Relaxed surfaces of SrRh3O6 (Cmcm)

Miller indices refer to the conventional cell with roughly a = 9.2 Å, b = 5.3 Å, c = 11.3 Å. A slab's termination, or an adsorbate's site, needn't be the most stable one. Unless it was free, the lattice is the bulk crystal's, which may come from another functional.

A (001) slab (24 O, 12 Rh and 4 Sr atoms), relaxed in r2SCAN:
40
Lattice="5.3024 0 0 -0.0158 9.1931 0 0 0 26.7431" pbc="T T F"
Sr 1.742 6.141 8.07
O 0.867 4.577 9.489
O 3.555 6.13 9.469
O 0.861 7.683 9.513
O 3.532 0.007 9.578
O 0.869 1.532 9.587
O 3.527 3.058 9.601
Rh 5.292 0.021 10.523
Rh 2.639 1.525 10.515
Rh -0.005 3.05 10.52
Rh 2.65 4.586 10.543
Rh 2.656 7.678 10.546
Rh 5.29 6.122 10.553
O 4.416 1.541 11.528
O 1.774 3.069 11.534
O 4.407 4.585 11.541
O 1.747 6.133 11.536
O 4.418 7.659 11.542
O 1.75 9.18 11.538
Sr 3.534 3.057 13.375
Sr 0.875 7.654 13.369
O 4.406 1.536 15.208
O 1.774 3.063 15.202
O 4.409 4.583 15.206
O 1.757 6.138 15.216
O 4.417 7.666 15.21
O 1.748 9.182 15.203
Rh 2.646 1.525 16.191
Rh 0.012 3.082 16.197
Rh 2.633 4.617 16.22
Rh 5.282 6.122 16.228
Rh 2.639 7.646 16.224
Rh -0.009 9.182 16.201
O 0.868 7.655 17.143
O 3.52 3.086 17.231
O 0.873 4.604 17.165
O 3.512 6.128 17.156
O 0.911 1.534 17.275
O 3.51 9.174 17.255
Sr 4.401 1.545 18.674
